Relaxed point defects in HgIn3SbGe3O14 (R-3m)

Each is one defect in a periodic cell, named by the atoms that it adds and removes. Nearby atoms may have rearranged, and its site needn't be the most stable one. Unless it was free, the lattice is the bulk crystal's, which may come from another functional.

One O vacancy (Ge12Hg4In12O55Sb4, charge +2), loosely relaxed in r2SCAN:
87
Lattice="0 8.117 5.6848 7.0296 -4.0585 5.6848 7.0296 4.0585 -5.6848" pbc="T T T"
Hg 3.494 2.04 -2.785
Ge 7.058 2.031 -2.804
Ge 5.276 5.052 -2.828
O 8.401 3.281 -2.389
O 7.017 5.656 -2.415
O 5.66 3.252 -2.35
O 7.095 1.678 -0.961
O 9.079 5.25 -1.001
O 4.995 5.272 -0.971
O 10.53 2.024 -0.551
O 6.994 8.138 -0.563
O 3.511 2.031 -0.51
In 8.755 3.048 -0.085
In 3.505 0.003 0.011
In 10.514 -0.002 0.044
In 5.266 3.05 0.01
In 7.036 6.083 -0.029
In 1.765 3.038 0.056
In 5.329 9.098 0.308
O 7.029 4.065 0.527
O 8.528 0.748 1.008
O 1.408 0.85 0.965
O 5.587 0.832 0.967
O 12.537 0.775 0.971
O 3.483 4.442 0.965
O 10.566 4.416 1
O 9.071 6.937 0.967
O 4.977 6.956 1.021
O 7.007 10.474 1.02
O 3.499 0.455 2.348
O 4.871 2.829 2.348
O 9.06 2.77 2.301
O 10.541 0.477 2.447
O 2.132 2.827 2.367
O 11.923 2.887 2.389
O 7.053 6.498 2.402
O 8.443 8.907 2.4
O 5.696 8.887 2.478
Hg 3.484 -1.984 2.824
Ge 1.747 1.022 2.816
Ge 5.256 1.024 2.814
Ge 10.377 3.871 2.776
Hg 0.023 4.045 2.831
Ge 3.503 4.062 2.816
Hg 6.975 4.063 2.823
Ge 8.811 7.09 2.826
Ge 7.047 -1.983 2.859
Ge 8.756 0.976 2.858
Ge 1.777 7.11 2.857
Ge 5.285 7.077 2.881
O 5.654 -0.768 3.291
O 7.007 1.576 3.291
O 2.125 5.299 3.27
O 4.873 5.288 3.295
O 9.288 5.278 3.291
O 10.617 7.586 3.291
O 3.528 7.675 3.335
O 8.408 -0.796 3.413
O 10.726 3.772 4.626
O 12.639 7.089 4.627
O 6.911 -2.427 4.681
O 4.952 1.2 4.682
O 9.073 1.317 4.68
O 3.509 3.717 4.685
O 1.446 7.243 4.715
O 5.609 7.22 4.725
O 8.526 7.254 4.677
O 7.028 4.073 5.134
In 5.276 -1.007 5.607
In 7.025 2.022 5.609
In 5.253 5.099 5.599
Sb 3.503 2.035 5.676
Sb 10.563 2.078 5.675
In 1.764 5.07 5.656
In 8.774 5.101 5.729
Sb 7.058 8.1 5.687
Sb 14.026 8.076 5.675
O 7.022 0.004 6.214
O 3.509 6.084 6.212
O 10.558 6.079 6.279
O 4.972 2.843 6.687
O 9.113 2.96 6.657
O 7.132 6.444 6.692
O 5.646 4.974 7.985
O 6.976 2.437 8.073
O 8.372 4.837 8.133
Ge 5.35 3.284 8.461

One O vacancy (Ge12Hg4In12O55Sb4), loosely relaxed in r2SCAN:
87
Lattice="0 8.117 5.6848 7.0296 -4.0585 5.6848 7.0296 4.0585 -5.6848" pbc="T T T"
Ge 7.014 2.039 -2.796
O 5.683 3.327 -2.384
O 8.443 3.263 -2.388
O 7.081 5.675 -2.437
O 9.137 5.244 -1.045
O 5.032 5.332 -0.988
O 6.951 1.763 -0.904
O 10.562 2.063 -0.551
O 3.593 1.984 -0.522
O 6.992 8.14 -0.536
In 5.296 3.177 -0.118
In 1.803 3.019 -0.04
In 8.789 3.047 -0.004
Sb 3.529 6.118 0.004
In 7.05 6.137 0.034
In 8.754 9.09 0.038
Sb 7.01 12.148 0.004
Sb 6.851 0.104 0.263
O 7.076 4.129 0.535
O 1.495 0.768 0.954
O 8.581 0.883 0.984
O 12.618 0.888 0.966
O 3.597 4.409 0.954
O 10.519 4.423 0.99
O 9.07 6.938 0.988
O 4.951 6.976 1.02
O 6.977 10.488 1.019
O 3.641 0.398 2.221
O 4.991 2.736 2.222
O 2.229 2.771 2.296
O 10.595 0.465 2.413
O 9.186 2.852 2.428
O 11.935 2.865 2.373
O 6.999 6.559 2.403
O 8.363 8.922 2.402
O 5.613 8.935 2.464
Ge 1.805 0.999 2.795
Ge 5.354 0.968 2.831
Ge 8.853 1.02 2.842
Ge 12.338 1.068 2.821
Hg 0.02 4.049 2.829
Ge 3.552 4.026 2.796
Hg 7.038 4.046 2.833
Ge 10.533 4.093 2.855
Ge 5.257 7.111 2.889
Ge 8.717 7.143 2.92
Ge 12.267 7.097 2.855
O 2.14 5.236 3.245
O 5.709 -0.825 3.313
O 8.448 -0.818 3.268
O 7.084 1.559 3.313
O 4.912 5.261 3.297
O 11.888 5.313 3.301
O 3.476 7.62 3.302
O 9.137 5.335 3.353
O 10.493 7.684 3.351
O 3.541 3.671 4.64
O 7.096 -2.405 4.699
O 9.147 1.147 4.698
O 4.98 1.184 4.668
O 10.546 3.739 4.711
O 1.413 7.181 4.698
O 12.578 7.262 4.711
O 5.465 7.302 4.782
O 8.323 7.371 4.758
O 7.011 4.028 5.133
In 8.721 5.15 5.648
In 3.412 8.03 5.568
In 10.445 8.138 5.649
In 5.292 -1.024 5.695
Sb 3.513 2.031 5.674
In 7.049 2.019 5.695
In 5.272 5.07 5.682
In 12.263 5.096 5.705
O 7.065 -0.019 6.192
O 3.477 6.012 6.22
O 10.5 6.114 6.217
O 9.056 2.835 6.651
O 4.945 2.885 6.675
O 7.042 6.333 6.67
O 7.002 2.44 8.058
O 5.638 4.825 8.113
O 8.411 4.798 8.101
Ge 8.76 2.987 8.506
Ge 7.06 6.029 8.528
Hg 3.53 6.088 8.519
Hg 10.54 6.09 8.519

One O vacancy (Ge12Hg4In12O55Sb4, charge +1, atomic moments summing to 0.7 μB), loosely relaxed in r2SCAN:
87
Lattice="0 8.117 5.6848 7.0296 -4.0585 5.6848 7.0296 4.0585 -5.6848" pbc="T T T"
Ge 7.01 2.041 -2.812
O 5.68 3.319 -2.376
O 8.433 3.259 -2.375
O 7.071 5.672 -2.431
O 9.145 5.239 -1.045
O 5.016 5.326 -0.993
O 6.929 1.746 -0.886
O 3.591 1.986 -0.512
O 10.564 2.056 -0.543
O 6.995 8.138 -0.539
In 5.282 3.187 -0.114
In 1.799 3.021 -0.03
In 12.32 3.027 0.046
In 8.804 3.068 0.004
In 7.03 6.136 0.028
Sb 10.532 6.095 0.006
In 8.746 9.108 0.03
Sb 6.987 0.025 0.106
O 7.068 4.126 0.529
O 1.495 0.765 0.962
O 8.552 0.864 0.984
O 12.612 0.874 0.973
O 3.599 4.412 0.962
O 10.507 4.423 0.994
O 9.055 6.947 0.975
O 4.95 6.975 1.011
O 6.978 10.489 1.01
O 3.647 0.409 2.235
O 4.985 2.726 2.235
O 2.221 2.777 2.302
O 10.582 0.46 2.399
O 9.179 2.835 2.416
O 11.928 2.857 2.371
O 7 6.559 2.411
O 8.364 8.922 2.411
O 5.616 8.933 2.466
Hg 10.541 -2.027 2.837
Ge 1.789 1.004 2.803
Ge 8.837 1.011 2.846
Ge 12.329 1.061 2.825
Ge 3.54 4.037 2.804
Hg 7.041 4.049 2.835
Hg 0.016 4.05 2.835
Ge 5.304 0.997 2.927
Ge 10.531 4.085 2.851
Ge 5.253 7.114 2.873
Ge 8.743 7.128 2.874
Ge 12.273 7.102 2.851
O 5.704 -0.8 3.272
O 8.446 -0.817 3.282
O 7.06 1.551 3.274
O 2.139 5.247 3.252
O 4.909 5.273 3.31
O 9.143 5.323 3.326
O 11.892 5.311 3.302
O 3.481 7.627 3.309
O 10.506 7.685 3.324
O 3.549 3.667 4.641
O 7.073 -2.391 4.704
O 4.989 1.179 4.728
O 9.123 1.159 4.703
O 10.532 3.736 4.707
O 1.411 7.198 4.692
O 8.398 7.328 4.718
O 12.575 7.276 4.708
O 5.468 7.331 4.8
O 7.016 4.03 5.142
In 3.396 8.038 5.571
In 7.054 2.023 5.73
Sb 10.553 2.056 5.687
In 5.26 5.047 5.69
In 8.762 5.092 5.657
In 12.267 5.094 5.685
In 10.516 8.13 5.658
Sb 14.041 8.097 5.687
O 7.063 -0.018 6.202
O 3.476 6.022 6.215
O 10.512 6.107 6.216
O 9.064 2.846 6.658
O 4.938 2.895 6.679
O 7.045 6.367 6.669
O 7.005 2.448 8.056
O 5.65 4.839 8.101
O 8.408 4.812 8.085
Ge 8.761 2.998 8.51
Ge 7.059 6.047 8.531
Hg 3.529 6.084 8.52

One O vacancy (Ge12Hg4In12O55Sb4, charge +2), loosely relaxed in HSE06:
87
Lattice="0 8.117 5.6848 7.0296 -4.0585 5.6848 7.0296 4.0585 -5.6848" pbc="T T T"
Ge 7.068 2.023 -2.79
Hg 3.475 2.052 -2.759
Ge 5.272 5.046 -2.798
O 8.414 3.281 -2.41
O 7.015 5.657 -2.408
O 5.68 3.245 -2.274
O 7.181 1.647 -0.955
O 9.094 5.249 -1.022
O 4.992 5.304 -0.943
O 10.533 2.015 -0.559
O 6.987 8.142 -0.565
O 3.504 2.035 -0.494
In 8.762 3.063 -0.132
In 3.499 -0.001 0.011
In 5.266 3.058 0.011
In 7.037 6.087 -0.042
In 10.517 -0.001 0.093
In 1.762 3.041 0.102
In 5.343 9.09 0.361
O 7.04 4.066 0.513
O 5.61 0.819 0.929
O 9.079 6.934 0.94
O 8.565 0.68 1.034
O 12.499 0.693 1.015
O 1.358 0.876 0.953
O 10.582 4.415 0.976
O 3.436 4.473 0.953
O 4.95 6.986 1.037
O 6.969 10.483 1.037
O 3.489 0.459 2.298
O 4.862 2.836 2.299
O 9.062 2.752 2.268
O 2.121 2.834 2.361
O 11.918 2.875 2.381
O 7.054 6.501 2.376
O 8.44 8.905 2.375
O 10.535 0.454 2.541
O 5.695 8.887 2.523
Ge 1.74 1.024 2.8
Ge 5.249 1.027 2.772
Ge 10.372 3.854 2.753
Ge 3.499 4.068 2.8
Hg 7.013 4.08 2.809
Ge 8.826 7.08 2.806
Ge 7.041 -1.976 2.881
Ge 8.746 0.977 2.882
Ge 1.781 7.116 2.887
Ge 5.297 7.072 2.895
O 9.288 5.269 3.235
O 10.625 7.589 3.234
O 5.636 -0.76 3.261
O 6.99 1.586 3.261
O 2.125 5.3 3.277
O 4.881 5.277 3.275
O 3.545 7.662 3.412
O 8.378 -0.779 3.489
O 4.935 1.207 4.642
O 10.698 3.764 4.605
O 12.634 7.117 4.604
O 6.81 -2.434 4.695
O 9.027 1.407 4.696
O 3.519 3.704 4.664
O 1.418 7.229 4.743
O 5.68 7.162 4.73
O 8.553 7.238 4.664
O 7.037 4.075 5.127
In 5.264 -0.983 5.569
In 6.997 2.019 5.569
In 1.762 5.067 5.644
In 5.244 5.085 5.552
Sb 3.508 2.032 5.664
Sb 10.549 2.112 5.678
Sb 7.099 8.077 5.689
Sb 13.989 8.071 5.678
In 8.775 5.096 5.778
O 7.006 0.013 6.213
O 3.513 6.075 6.199
O 10.571 6.073 6.304
O 4.983 2.823 6.663
O 9.165 3.034 6.7
O 7.21 6.448 6.719
O 5.664 4.979 7.949
O 6.986 2.446 8.067
O 8.39 4.854 8.225
Ge 5.364 3.295 8.437
Hg 7.035 -0.003 8.513
Hg 3.487 6.091 8.494

One O vacancy (Ge12Hg4In12O55Sb4, charge +1, atomic moments summing to 0.8 μB), loosely relaxed in HSE06:
87
Lattice="0 8.117 5.6848 7.0296 -4.0585 5.6848 7.0296 4.0585 -5.6848" pbc="T T T"
Ge 7.074 2.016 -2.792
Hg 3.47 2.055 -2.761
Ge 5.267 5.035 -2.797
O 8.412 3.283 -2.412
O 7.009 5.644 -2.4
O 5.681 3.235 -2.273
O 7.19 1.645 -0.955
O 9.095 5.245 -1.019
O 4.986 5.287 -0.937
O 10.531 2.009 -0.559
O 6.998 8.135 -0.566
O 3.497 2.039 -0.49
In 8.765 3.064 -0.133
In 7.04 6.083 -0.051
In 3.493 0.001 0.009
In 5.26 3.063 0.009
In 10.514 -0.006 0.089
In 1.755 3.045 0.117
In 5.344 9.09 0.337
O 7.04 4.063 0.515
O 5.603 0.823 0.92
O 9.084 6.932 0.943
O 8.564 0.68 1.04
O 12.485 0.66 1.017
O 1.339 0.892 0.955
O 10.594 4.413 0.976
O 3.413 4.481 0.955
O 4.962 6.977 1.037
O 6.982 10.477 1.037
O 3.481 0.466 2.289
O 4.852 2.839 2.289
O 9.074 2.753 2.269
O 2.11 2.84 2.374
O 11.916 2.845 2.36
O 7.061 6.496 2.379
O 8.448 8.901 2.379
O 5.705 8.881 2.518
O 10.527 0.442 2.559
Ge 1.732 1.03 2.801
Ge 5.24 1.032 2.765
Ge 10.387 3.859 2.754
Ge 3.491 4.072 2.801
Hg 7.023 4.08 2.81
Hg 14.005 4.091 2.836
Ge 8.832 7.077 2.808
Ge 7.036 -1.974 2.885
Ge 8.741 0.981 2.886
Ge 1.789 7.125 2.888
Ge 5.306 7.07 2.893
O 5.625 -0.759 3.247
O 6.983 1.594 3.249
O 9.291 5.267 3.24
O 10.628 7.588 3.24
O 2.133 5.312 3.286
O 4.879 5.278 3.272
O 3.554 7.668 3.412
O 8.36 -0.768 3.505
O 4.932 1.209 4.633
O 10.739 3.769 4.596
O 12.65 7.077 4.595
O 6.785 -2.438 4.696
O 9.018 1.43 4.698
O 3.523 3.705 4.667
O 1.43 7.243 4.749
O 5.686 7.154 4.729
O 8.553 7.238 4.667
O 7.041 4.079 5.126
In 5.257 -0.981 5.574
In 6.992 2.024 5.575
In 1.767 5.067 5.635
In 5.245 5.082 5.552
Sb 3.511 2.031 5.664
Sb 10.552 2.12 5.675
Sb 7.097 8.078 5.691
Sb 13.984 8.064 5.675
In 8.777 5.101 5.774
O 6.997 0.018 6.215
O 3.516 6.077 6.2
O 10.569 6.074 6.301
O 4.991 2.815 6.663
O 9.186 3.062 6.702
O 7.209 6.448 6.724
O 7.01 2.462 8.046
O 5.669 4.968 7.95
O 8.395 4.867 8.244
Ge 5.366 3.279 8.439
Hg 3.492 6.082 8.495
